Relaxed crystal structures

Y3Ru2Ge3 (Cmcm), relaxed in r2SCAN:
{"group": "Cmcm", "cell": {"a": 4.249, "b": 10.842, "c": 13.952}, "sites": [["Y", "8f", 0, 0.4206, 0.1125], ["Y", "4c", 0, 0.1454, 0.25], ["Ru", "8f", 0, 0.7137, 0.0819], ["Ge", "8f", 0, 0.1181, 0.0406], ["Ge", "4c", 0, 0.8343, 0.25]]}

Ca2Y3Ge3 (P63/mcm), relaxed in r2SCAN:
{"group": "P6_3/mcm", "cell": {"a": 8.603, "c": 6.453}, "sites": [["Ca", "4d", "1/3", "2/3", 0], ["Y", "6g", 0.2611, 0, 0.25], ["Ge", "6g", 0.6198, 0, 0.25]]}

Y4GaGe2 (I-42d), relaxed in r2SCAN:
{"group": "I-42d", "cell": {"a": 8.868, "c": 8.867}, "sites": [["Y", "16e", 0.0667, 0.317, 0.9404], ["Ga", "4a", 0, 0, 0], ["Ge", "8d", 0.3731, 0.25, 0.125]]}

Y4Ge2Sb (I-42d), relaxed in r2SCAN:
{"group": "I-42d", "cell": {"a": 9.045, "c": 8.847}, "sites": [["Y", "16e", 0.0681, 0.3242, 0.9328], ["Sb", "4a", 0, 0, 0], ["Ge", "8d", 0.3667, 0.25, 0.125]]}

Y3Sc2Ge3 (P63/mcm), relaxed in r2SCAN:
{"group": "P6_3/mcm", "cell": {"a": 8.331, "c": 6.119}, "sites": [["Sc", "4d", "1/3", "2/3", 0], ["Y", "6g", 0.2465, 0, 0.25], ["Ge", "6g", 0.6029, 0, 0.25]]}

Y5GaGe2 (Cmcm), relaxed in r2SCAN:
{"group": "Cmcm", "cell": {"a": 14.735, "b": 8.507, "c": 6.541}, "sites": [["Y", "8e", 0.3339, 0, 0], ["Y", "4c", 0, 0.2406, 0.25], ["Y", "8g", 0.121, 0.8771, 0.25], ["Ga", "4c", 0, 0.5996, 0.25], ["Ge", "8g", 0.3022, 0.6963, 0.25]]}

CaY4Ge3 (P-31m), relaxed in r2SCAN:
{"group": "P-31m", "cell": {"a": 8.504, "c": 6.518}, "sites": [["Ca", "2c", "1/3", "2/3", 0], ["Y", "2d", "1/3", "2/3", 0.5], ["Y", "6k", 0.2445, 0, 0.2491], ["Ge", "6k", 0.6075, 0, 0.2586]]}

Y5InGe2 (Cmcm), relaxed in r2SCAN:
{"group": "Cmcm", "cell": {"a": 15.074, "b": 8.615, "c": 6.551}, "sites": [["Y", "8e", 0.3261, 0, 0], ["Y", "4c", 0, 0.2338, 0.25], ["Y", "8g", 0.1232, 0.8806, 0.25], ["In", "4c", 0, 0.5969, 0.25], ["Ge", "8g", 0.3036, 0.697, 0.25]]}

Y4ScGaGe2 (Cmcm), relaxed in r2SCAN:
{"group": "Cmcm", "cell": {"a": 14.464, "b": 8.42, "c": 6.487}, "sites": [["Y", "8e", 0.3348, 0, 0], ["Sc", "4c", 0, 0.2449, 0.25], ["Y", "8g", 0.1192, 0.878, 0.25], ["Ga", "4c", 0, 0.5936, 0.25], ["Ge", "8g", 0.3066, 0.6975, 0.25]]}
